Relaxed structures from a DFT study of an O vacancy near the interface of SiO2 on Si3N4

They can include metastable forms and reference structures, such as a clean host or a free molecule. Learned potentials proposed many of the starting structures, and made any amorphous part.

A periodic cell (H11N81O74Si97), relaxed in HSE06:
263
Lattice="11.3 0 0 0 11.3 0 0.0291 0.0511 25.4063" pbc="T T T"
O 6.325 10.158 0.134
Si 6.897 8.642 0.255
Si 3.24 9.746 0.303
O 10.554 10.599 0.272
O 9.025 5.92 0.352
N 1.823 6.503 0.36
N 10.741 7.881 0.439
Si 9.653 2.242 0.607
O 11.142 2.888 0.734
O 5.017 5.945 0.799
N 4.219 8.395 0.819
Si 1.235 2.013 0.9
N 1.703 9.288 0.873
Si 6.147 4.82 1.082
N 3.803 11.167 1.076
N 8.365 3.114 1.272
Si 3.506 3.861 1.296
Si 5.536 10.932 1.274
Si 10.029 6.625 1.406
N 6.303 1.06 1.593
O 2.581 2.567 1.607
N 5.112 3.533 1.708
N 9.299 0.877 1.767
N 6.649 7.983 1.839
Si 10.667 11.152 1.828
Si 7.819 1.615 2.043
N 11.224 5.508 1.993
Si 1.544 6.145 1.97
N 0.731 0.911 2.114
N 2.744 4.978 2.326
N 7.143 5.293 2.42
Si 5.058 8.445 2.381
Si 1.329 9.21 2.566
Si 5.554 2.176 2.699
Si 8.077 3.906 2.78
N 11.014 9.809 2.822
N 5.232 10.087 2.794
N 9.171 7.114 2.896
H 10.293 9.108 2.947
Si 3.78 11.045 2.872
Si 7.416 6.932 2.953
N 1.484 7.558 3.077
N 7.116 2.56 3.381
Si 11.006 4.625 3.453
H 3.623 6.938 3.468
N 2.412 10.196 3.497
N 4.335 1.293 3.611
Si 0.751 1.694 3.75
N 0.903 3.428 3.706
N 9.518 3.854 3.735
N 4.418 7.516 3.689
Si 2.404 4.247 3.831
H 9.781 1.883 4.061
N 10.508 1.261 4.383
Si 9.67 6.718 4.53
N 11.177 5.999 4.639
N 6.836 7.38 4.577
N 2.427 5.672 4.718
Si 1.356 6.925 4.721
N 1.984 1.145 4.857
N 3.444 3.533 4.986
Si 3.543 1.87 5.086
N 8.451 5.557 5.107
Si 1.912 10.724 5.081
H 7.433 2.458 5.188
Si 5.253 7.214 5.156
Si 9.042 4.021 5.448
Si 10.307 0.315 5.742
N 0.345 10.413 5.653
N 9.276 7.78 5.839
N 8.074 2.709 5.949
Si 7.797 6.85 5.916
Si 3.315 4.994 5.952
N 4.874 5.672 6.014
N 1.87 7.697 6.209
N 3.077 10.144 6.231
N 8.938 10.69 6.257
H 10.859 4.996 6.364
H 5.556 10.673 6.42
N 10.182 4.298 6.648
N 5.072 8.279 6.552
N 4.18 1.536 6.671
Si 3.363 8.526 6.795
Si 9.303 9.091 6.878
Si 4.283 11.134 6.964
N 10.746 0.86 7.284
N 2.287 5.17 7.364
Si 5.8 5.274 7.424
N 7.011 6.557 7.389
Si 0.361 10.643 7.359
Si 7.474 2.488 7.54
N 6.069 3.544 7.639
Si 1.839 6.794 7.739
N 7.701 9.168 7.719
Si 7.991 10.902 7.732
Si 6.336 8.139 7.844
N 6.8 0.87 7.907
N 10.765 9.291 7.937
N 1.631 0.208 8.135
Si 4.681 2.548 8.078
Si 10.259 3.793 8.24
N 0.592 3.158 8.271
N 3.176 7.692 8.323
Si 0.531 1.494 8.401
N 8.931 2.714 8.5
Si 1.963 4.066 8.624
N 4.214 10.845 8.69
N 4.914 5.542 8.843
N 3.272 3.09 8.875
N 0.589 6.957 8.933
Si 5.666 0.368 9.226
N 8.877 11.165 9.181
Si 0.239 8.61 9.292
Si 4.308 7.014 9.437
Si 2.591 10.97 9.426
N 5.629 8.145 9.458
Si 9.405 1.461 9.582
N 10.225 4.862 9.579
H 5.283 4.98 9.6
N 5.095 1.857 9.698
N 1.689 9.55 9.86
N 11.086 1.266 9.962
H 9.37 4.855 10.113
N 1.711 4.837 10.154
Si 0.249 5.747 10.193
N 6.467 10.646 10.292
Si 3.563 2.293 10.408
N 2.406 0.992 10.659
Si 8.052 11.175 10.674
Si 5.875 9.134 10.841
N 10.901 8.681 10.886
N 8.439 1.572 10.977
N 3.869 6.485 11.028
H 8.795 7.041 11.033
Si 2.927 5.018 11.344
Si 0.646 0.857 11.366
Si 1.172 9.21 11.458
N 3.656 3.467 11.71
N 11.165 6.255 11.83
Si 9.966 7.539 11.767
O 7.054 8.742 11.921
N 4.478 9.154 11.909
N 8.698 10.757 12.235
Si 3.764 7.625 12.315
N 0.946 10.675 12.267
N 2.038 8.012 12.392
Si 9.074 1.168 12.492
N 10.781 1.587 12.597
O 2.229 5.416 12.77
Si 1.149 6.614 12.924
O 5.577 4.718 12.958
Si 7.436 9.932 13.008
N 6.082 11.049 13.032
Si 4.497 3.516 13.266
N 9.582 8.15 13.325
Si 4.613 10.219 13.31
H 10.165 8.95 13.549
O 3.267 11.099 13.507
O 5.381 2.221 13.597
O 8.02 1.638 13.663
N 4.638 7.038 13.761
Si 1.704 10.741 13.787
Si 5.982 5.942 13.935
O 7.425 6.733 13.903
Si 6.493 1.134 13.953
Si 0.102 1.872 14.144
O 1.131 3.103 14.245
O 0.818 6.885 14.499
Si 8.378 7.925 14.526
O 0.961 0.583 14.612
O 3.561 3.707 14.623
O 1.489 9.426 14.669
N 7.548 9.434 14.662
N 4.837 9.524 14.895
O 10.224 2.087 15.207
O 6.162 5.144 15.346
Si 4.497 7.9 15.254
Si 1.509 8.021 15.447
O 6.378 0.523 15.468
Si 2.208 3.3 15.453
Si 6.252 10.188 15.645
O 3.022 7.625 15.823
O 9.058 7.734 15.974
O 2.376 1.905 16.318
O 5.577 7.359 16.366
O 1.517 4.407 16.47
Si 10.223 1.958 16.81
O 10.439 5.769 16.827
Si 6.273 5.925 16.753
O 0.808 8.239 16.876
O 8.723 1.563 17.19
O 0.057 0.926 17.294
Si 9.244 6.767 17.251
O 6.045 9.986 17.258
Si 1.665 0.892 17.425
Si 0.181 4.672 17.396
O 7.764 6.082 17.375
O 10.599 3.341 17.513
O 1.967 10.57 17.504
O 5.423 5.038 17.771
Si 1.218 9.238 18.1
Si 7.935 1.773 18.572
O 7.219 3.221 18.645
O 6.802 0.68 18.705
O 4.596 2.784 18.717
O 9.631 7.497 18.659
O 11.092 9.672 18.736
Si 5.777 10.769 18.665
O 2.196 1.532 18.816
O 4.338 0.158 18.949
Si 5.76 3.894 18.852
O 0.53 5.12 18.893
O 2.105 8.381 19.183
Si 3.711 1.597 19.374
Si 9.971 8.826 19.544
O 9.014 1.481 19.729
O 8.563 9.57 19.781
O 6.036 9.807 19.947
O 5.77 4.67 20.257
O 3.793 6.513 20.28
Si 0.69 4.998 20.49
Si 2.482 7.462 20.487
O 1.812 3.857 20.703
O 1.257 6.469 20.918
Si 7.371 9.819 20.864
O 3.626 1.955 20.963
O 10.605 8.729 21.047
Si 4.796 5.576 21.167
Si 8.963 0.969 21.259
O 10.616 4.555 21.285
O 7.663 11.299 21.515
O 10.237 11.342 21.605
Si 2.931 3.234 21.71
O 2.863 8.463 21.714
O 3.967 4.464 22.027
O 7.267 8.675 22.003
O 8.989 2.38 22.058
O 5.736 6.518 22.061
Si 10.836 9.938 22.13
O 1.109 10.262 22.372
Si 10.055 3.545 22.464
Si 6.808 7.384 22.889
O 0.035 2.72 22.986
Si 2.188 9.212 22.965
O 8.092 6.465 23.267
Si 1.526 3.034 23.517
O 10.122 9.433 23.483
O 9.336 4.313 23.701
O 1.465 4.716 23.727
O 1.283 8.156 23.8
O 3.695 6.604 24.017
O 3.225 9.843 24.055
Si 8.347 5.359 24.436
N 6.147 7.796 24.414
Si 2.559 5.56 24.577
H 9.453 1.803 24.658
O 1.73 1.965 24.744
O 6.936 4.769 25.023
Si 4.732 7.193 25.148
Si 9.982 9.272 25.079
O 3.384 4.287 25.155
Si 1.094 8.011 25.393
O 8.47 8.912 25.389

A periodic cell (H11N81O75Si97), relaxed in r2SCAN:
264
Lattice="11.3 0 0 0 11.3 0 0.0291 0.0511 25.4063" pbc="T T T"
O 11.178 2.948 0.086
O 6.166 10.169 0.054
Si 6.848 8.674 0.204
O 10.616 10.58 0.217
O 9.001 5.93 0.332
Si 3.174 9.685 0.289
Si 9.735 2.305 0.36
N 1.832 6.522 0.372
N 10.692 7.877 0.408
O 5.004 5.979 0.824
N 4.188 8.395 0.8
N 1.661 9.27 0.889
Si 2.127 1.188 1.003
Si 6.159 4.867 1.085
N 3.574 11.248 1.114
N 8.475 3.163 1.188
Si 5.508 11.018 1.217
Si 3.561 3.847 1.318
Si 10.018 6.614 1.385
N 6.335 1.102 1.513
N 9.421 0.948 1.664
O 2.86 2.438 1.69
N 5.176 3.577 1.746
N 6.649 8.013 1.808
Si 10.743 11.179 1.756
Si 7.918 1.654 1.915
N 11.218 5.493 1.976
Si 1.543 6.121 1.959
N 0.867 0.863 2.127
N 2.727 4.932 2.315
Si 5.054 8.435 2.334
N 7.188 5.318 2.401
Si 1.313 9.189 2.591
Si 5.635 2.196 2.695
Si 8.151 3.921 2.705
N 5.199 10.113 2.669
N 11.014 9.831 2.799
Si 7.435 6.962 2.93
N 9.187 7.137 2.883
H 10.273 9.146 2.913
Si 3.806 11.029 2.991
N 1.496 7.54 3.082
N 7.217 2.55 3.301
Si 11.03 4.614 3.442
H 3.537 7.124 3.499
N 2.441 10.145 3.54
N 4.436 1.266 3.657
Si 0.796 1.693 3.721
N 0.93 3.423 3.707
N 9.543 3.863 3.722
N 4.43 7.558 3.678
Si 2.425 4.245 3.84
H 9.822 1.894 4.022
N 10.542 1.261 4.343
Si 9.688 6.727 4.517
N 11.19 5.994 4.633
N 6.847 7.403 4.558
N 2.45 5.675 4.721
Si 1.363 6.916 4.732
N 2.035 1.141 4.841
N 3.481 3.536 4.985
Si 3.585 1.877 5.107
N 8.465 5.568 5.098
Si 5.266 7.233 5.146
Si 1.925 10.725 5.106
H 7.458 2.435 5.171
Si 9.048 4.026 5.427
N 0.356 10.42 5.649
Si 10.322 0.334 5.721
N 9.294 7.795 5.824
N 8.087 2.707 5.932
Si 7.813 6.86 5.903
Si 3.34 5 5.955
N 4.897 5.686 6.009
N 1.878 7.708 6.209
N 3.098 10.154 6.247
N 8.952 10.708 6.246
H 10.87 4.992 6.351
H 5.57 10.69 6.412
N 5.089 8.291 6.549
N 10.189 4.295 6.632
N 4.2 1.547 6.693
Si 3.379 8.531 6.802
Si 9.317 9.105 6.866
Si 4.304 11.143 6.979
N 10.767 0.886 7.261
N 2.308 5.179 7.367
Si 5.823 5.287 7.423
N 7.035 6.57 7.383
Si 0.368 10.662 7.358
Si 7.488 2.494 7.53
N 6.087 3.555 7.635
Si 1.848 6.803 7.743
N 7.721 9.182 7.721
Si 8.013 10.917 7.734
Si 6.358 8.15 7.849
N 6.817 0.88 7.909
N 10.775 9.307 7.933
N 1.642 0.221 8.14
Si 4.698 2.568 8.097
Si 10.267 3.806 8.229
N 0.604 3.175 8.263
N 3.189 7.696 8.327
Si 0.542 1.512 8.394
N 8.941 2.724 8.494
Si 1.976 4.076 8.63
N 4.234 10.855 8.702
N 4.934 5.553 8.842
N 3.285 3.102 8.888
N 0.593 6.966 8.932
Si 5.686 0.382 9.24
N 8.899 11.185 9.184
Si 0.243 8.622 9.292
Si 4.322 7.021 9.444
Si 2.603 10.977 9.435
N 5.644 8.153 9.461
Si 9.411 1.487 9.597
N 10.229 4.871 9.573
H 5.3 4.986 9.6
N 5.119 1.873 9.714
N 1.698 9.558 9.864
N 11.098 1.291 9.962
H 9.369 4.863 10.104
N 1.715 4.845 10.16
Si 0.251 5.754 10.198
N 6.489 10.652 10.293
Si 3.58 2.303 10.425
N 2.424 1 10.668
Si 8.074 11.183 10.679
Si 5.88 9.147 10.846
N 10.897 8.698 10.883
N 8.444 1.589 10.989
N 3.874 6.498 11.033
H 8.79 7.061 11.034
Si 0.65 0.878 11.375
Si 2.929 5.028 11.355
Si 1.171 9.224 11.463
N 3.662 3.479 11.722
N 11.162 6.265 11.831
Si 9.963 7.554 11.767
O 7.049 8.75 11.936
N 4.47 9.182 11.902
N 8.707 10.766 12.245
Si 3.764 7.646 12.316
N 0.943 10.689 12.274
N 2.033 8.02 12.393
Si 9.079 1.183 12.506
N 10.784 1.614 12.602
O 2.227 5.423 12.78
O 5.59 4.739 12.947
Si 1.145 6.622 12.933
Si 7.436 9.947 13.018
N 6.084 11.071 13.034
Si 4.51 3.538 13.277
N 9.592 8.165 13.327
Si 4.605 10.251 13.31
H 10.178 8.965 13.548
O 3.258 11.138 13.515
O 5.394 2.242 13.606
O 8.032 1.644 13.686
N 4.639 7.056 13.758
Si 1.696 10.759 13.802
Si 5.988 5.96 13.933
O 7.436 6.747 13.906
Si 6.498 1.149 13.969
Si 0.111 1.905 14.147
O 1.183 3.103 14.216
O 0.815 6.891 14.508
Si 8.39 7.94 14.533
O 0.921 0.583 14.626
O 3.587 3.74 14.642
O 1.505 9.433 14.676
N 7.548 9.446 14.67
N 4.826 9.545 14.89
O 10.246 2.188 15.209
O 6.156 5.155 15.343
Si 4.495 7.918 15.254
O 6.372 0.533 15.481
Si 2.229 3.302 15.457
Si 1.508 8.027 15.46
Si 6.244 10.195 15.652
O 3.025 7.628 15.836
O 9.089 7.748 15.972
O 2.388 1.889 16.295
O 5.598 7.388 16.35
O 1.518 4.388 16.483
Si 6.283 5.948 16.746
Si 10.213 1.994 16.81
O 10.464 5.765 16.828
O 0.789 8.24 16.88
O 8.698 1.6 17.139
Si 9.267 6.765 17.242
O 0.039 0.934 17.262
O 6.028 9.977 17.256
Si 1.648 0.899 17.413
Si 0.194 4.669 17.431
O 7.784 6.084 17.351
O 1.948 10.574 17.502
O 10.595 3.345 17.575
O 5.424 5.099 17.783
Si 1.184 9.251 18.104
Si 7.913 1.785 18.532
O 4.578 2.797 18.567
O 7.202 3.239 18.629
Si 5.742 10.786 18.647
O 6.775 0.694 18.666
O 9.642 7.489 18.656
O 11.049 9.704 18.713
O 2.167 1.565 18.797
Si 5.731 3.903 18.819
O 4.303 0.184 18.901
O 0.551 5.132 18.923
O 2.043 8.386 19.205
Si 3.703 1.647 19.31
Si 9.945 8.835 19.526
O 9.007 1.449 19.665
O 8.521 9.558 19.754
O 5.987 9.82 19.93
O 5.689 4.622 20.255
O 3.763 6.529 20.254
Si 0.672 4.978 20.533
Si 2.444 7.458 20.499
O 1.765 3.825 20.765
Si 7.331 9.826 20.835
O 3.707 2.057 20.872
O 1.239 6.456 20.972
O 10.586 8.735 21.025
Si 8.918 0.977 21.21
Si 4.744 5.575 21.155
O 10.584 4.537 21.299
O 7.616 11.309 21.473
O 10.189 0.049 21.58
Si 2.938 3.234 21.715
O 2.847 8.466 21.723
O 8.883 2.403 21.971
O 5.715 6.517 22.028
O 7.231 8.692 21.99
O 3.894 4.526 22.051
Si 10.795 9.952 22.105
Si 9.997 3.5 22.447
O 1.069 10.272 22.362
Si 6.776 7.39 22.859
O 11.198 2.588 22.987
Si 2.146 9.225 22.951
O 2.409 2.613 23.06
O 8.074 6.502 23.263
O 10.068 9.42 23.447
O 9.258 4.296 23.663
O 1.251 8.169 23.8
O 1.27 4.615 23.977
O 3.634 6.532 24.016
Si 1.08 2.86 24.083
O 3.185 9.854 24.062
Si 8.321 5.368 24.41
N 6.095 7.798 24.386
H 9.203 1.731 24.563
Si 2.482 5.469 24.602
O 1.691 1.47 24.925
O 6.899 4.807 25.008
Si 9.955 9.287 25.045
Si 4.68 7.162 25.111
O 3.393 4.25 25.188
Si 1.05 7.989 25.384
O 8.413 9.043 25.377
